Relaxed structures from a DFT study of gaseous SiH3(NCO); name: (isocyanato)silane

They can include metastable forms and fragments. An ion may have rearranged or come apart. Learned potentials proposed many of the starting structures.

The neutral form of SiH3(NCO) (1 C, 3 H, 1 N, 1 O and 1 Si atoms, singlet), relaxed in ωB97X-D3(BJ):
7
pbc="F F F"
Si 0.037 0.986 -0.308
H -1.299 1.614 -0.384
H 0.895 1.729 0.64
H 0.663 0.957 -1.647
O -0.053 -2.895 0.877
C -0.091 -1.77 0.565
N -0.151 -0.62 0.257

The cation of SiH3(NCO) (1 C, 3 H, 1 N, 1 O and 1 Si atoms, charge +1, doublet), relaxed in ωB97X-D3(BJ):
7
pbc="F F F"
Si 0.137 1.101 -0.336
H -1.275 1.08 -0.816
H 0.369 1.931 0.852
H 1.146 1.1 -1.402
O -0.299 -2.858 0.868
C -0.131 -1.761 0.571
N 0.054 -0.594 0.262

The anion of SiH3(NCO) (1 C, 3 H, 1 N, 1 O and 1 Si atoms, charge -1, doublet), relaxed in ωB97X-D3(BJ):
7
pbc="F F F"
Si 0.419 0.721 -0.332
H -0.324 1.631 -1.271
H 0.477 1.47 0.969
H 1.824 0.739 -0.862
O -1.368 -2.389 1.022
C -0.819 -1.331 0.759
N -0.209 -0.842 -0.285
